Relaxed point defects in Ga4SnSb2Te (I-42m)

Each is one defect in a periodic cell, named by the atoms that it adds and removes. Nearby atoms may have rearranged, and its site needn't be the most stable one. Unless it was free, the lattice is the bulk crystal's, which may come from another functional.

One Te vacancy (Ga32Sb16Sn8Te7), relaxed in HSE06+D3(BJ):
63
Lattice="-12.1465 0 0 -12.1465 -12.1465 0 6.0732 6.0732 12.2049" pbc="T T T"
Te -15.17 -9.119 0.027
Te -9.099 -9.098 0.013
Te -9.12 -3.022 0.027
Te -3.046 -3.045 0.012
Ga -16.786 -10.677 1.537
Ga -10.689 -10.687 1.505
Ga -13.612 -7.503 1.539
Ga -10.678 -4.638 1.537
Ga -7.505 -1.465 1.539
Ga -1.456 -1.455 1.505
Ga -7.515 -7.513 1.556
Ga -4.63 -4.629 1.556
Sb -12.118 -9.09 3.028
Sb -12.174 -3.052 3.027
Sb -9.092 0.03 3.028
Sb -3.054 -0.026 3.027
Sb -18.24 -9.111 3.088
Sb -9.113 -6.092 3.088
Sb -15.179 -6.049 3.088
Sb -6.051 -3.031 3.088
Ga -10.438 -1.706 4.421
Ga -1.707 1.709 4.421
Ga -10.548 -7.689 4.618
Ga -16.647 -7.643 4.578
Ga -13.743 -4.453 4.618
Ga -7.644 -4.5 4.578
Ga -4.454 -1.595 4.618
Ga -7.69 1.599 4.618
Te -12.145 -6.071 6.098
Te -6.072 -6.071 6.145
Te -6.072 0.002 6.098
Sn -9.107 -3.036 6.184
Sn -2.761 -2.76 6.22
Sn 2.763 2.765 6.219
Sn -3.037 3.041 6.184
Ga -1.02 -1.018 7.456
Ga 1.019 1.02 7.45
Ga -7.768 -7.766 7.635
Ga -4.378 -4.376 7.635
Ga -13.664 -7.649 7.687
Ga -10.626 -4.494 7.686
Ga -7.65 -1.516 7.687
Ga -4.495 1.522 7.686
Sb -15.163 -6.057 9.139
Sb -9.129 -6.086 9.139
Sb -6.059 -3.015 9.139
Sb -12.181 -2.942 9.107
Sb -9.204 0.037 9.106
Sb -2.943 -0.034 9.107
Sb 0.036 2.943 9.106
Sb -6.087 3.019 9.139
Ga -13.607 -4.557 10.629
Ga -7.539 -4.605 10.628
Ga -4.558 -1.459 10.629
Ga -7.588 1.462 10.628
Ga -4.606 4.608 10.628
Ga 1.46 4.56 10.628
Ga -10.646 -1.498 10.669
Ga -1.499 1.501 10.669
Sn -12.145 -6.071 12.151
Sn -6.072 -6.071 12.159
Sn -6.073 0.002 12.151
Sn 0.001 0.002 12.171

Zn in place of one Ga atom (Ga47Sb24Sn12Te12Zn, charge -1), relaxed in r2SCAN:
96
Lattice="-9.2417 -9.2417 -6.1911 9.2417 -9.2417 -6.1911 6.1611 -6.1611 12.3822" pbc="T T T"
Sn 0.061 -18.42 -12.316
Zn 1.526 -16.943 -10.8
Sb 0.012 -15.418 -9.306
Ga 1.627 -20.074 -7.775
Ga -1.589 -16.858 -7.769
Ga -4.57 -13.911 -7.754
Ga 1.559 -13.933 -7.769
Sn 3.078 -15.408 -6.217
Te -6.165 -12.316 -6.189
Te 0.003 -12.313 -6.175
Te 6.15 -12.334 -6.184
Sn -3.094 -9.24 -6.189
Ga 7.778 -10.704 -4.668
Ga 4.569 -20.096 -4.619
Ga 1.605 -16.886 -4.64
Ga -1.598 -13.926 -4.621
Ga 4.552 -13.943 -4.634
Ga -4.576 -10.709 -4.602
Ga 1.601 -10.713 -4.622
Ga -1.609 -7.763 -4.619
Ga 4.576 -7.763 -4.623
Sb 3.082 -18.486 -3.102
Sb 0.01 -15.41 -3.095
Sb 6.164 -15.405 -3.091
Sb -3.081 -12.327 -3.101
Sb 3.083 -12.327 -3.102
Sb 9.237 -12.31 -3.097
Sb -6.182 -9.221 -3.116
Sb -0.001 -9.242 -3.084
Sb 6.177 -9.246 -3.093
Sb -3.097 -6.167 -3.092
Sb 3.082 -6.159 -3.101
Ga 1.493 -19.966 -1.562
Ga 4.686 -17.011 -1.569
Ga -4.674 -13.801 -1.56
Ga 1.488 -13.806 -1.567
Ga 7.653 -13.803 -1.577
Ga -1.487 -10.846 -1.565
Ga 4.687 -10.841 -1.581
Ga -4.687 -7.686 -1.575
Ga 1.484 -7.638 -1.566
Ga -1.497 -4.68 -1.576
Te 3.089 -21.565 0
Sn 0.005 -18.483 0.003
Sn 6.16 -18.497 0.004
Te -3.069 -15.402 0.007
Te 3.088 -15.408 0.001
Te 9.238 -15.408 -0.001
Sn 0.005 -12.324 0.003
Sn 6.17 -12.323 -0.008
Sn 12.316 -12.324 0.004
Te -3.068 -9.244 0.018
Te 3.085 -9.246 -0.003
Te 9.243 -9.246 -0.007
Sn -0.002 -6.151 -0.003
Sn 6.157 -6.163 0
Ga 4.686 -19.97 1.597
Ga 1.472 -16.991 1.578
Ga 7.646 -17.016 1.568
Ga -1.479 -13.793 1.579
Ga 4.689 -13.802 1.558
Ga 10.84 -13.809 1.564
Ga 1.488 -10.845 1.572
Ga 7.652 -10.844 1.563
Ga -1.476 -7.636 1.564
Ga 4.674 -7.636 1.568
Ga 1.477 -4.671 1.571
Sb 3.076 -18.475 3.098
Sb 9.242 -18.5 3.104
Sb -0.009 -15.402 3.108
Sb 6.16 -15.409 3.094
Sb 12.317 -15.403 3.093
Sb -3.085 -12.327 3.115
Sb 3.091 -12.334 3.097
Sb 9.249 -12.324 3.103
Sb -0.004 -9.241 3.093
Sb 6.163 -9.242 3.089
Sb 3.078 -6.157 3.106
Ga 4.557 -16.88 4.632
Ga 10.726 -16.896 4.617
Ga 13.938 -13.964 4.644
Ga 1.583 -13.9 4.633
Ga 7.757 -13.923 4.621
Ga -1.578 -10.734 4.633
Ga 4.563 -10.721 4.62
Ga 1.595 -7.763 4.623
Ga 7.762 -7.761 4.622
Sn 9.25 -15.403 6.188
Te 0.008 -12.312 6.186
Te 6.157 -12.327 6.19
Sn 3.087 -9.236 6.195
Ga 1.594 -10.73 7.737
Ga 7.753 -10.718 7.755
Ga 4.566 -7.762 7.761
Sb 6.163 -9.245 9.294
Ga 7.603 -7.619 10.836
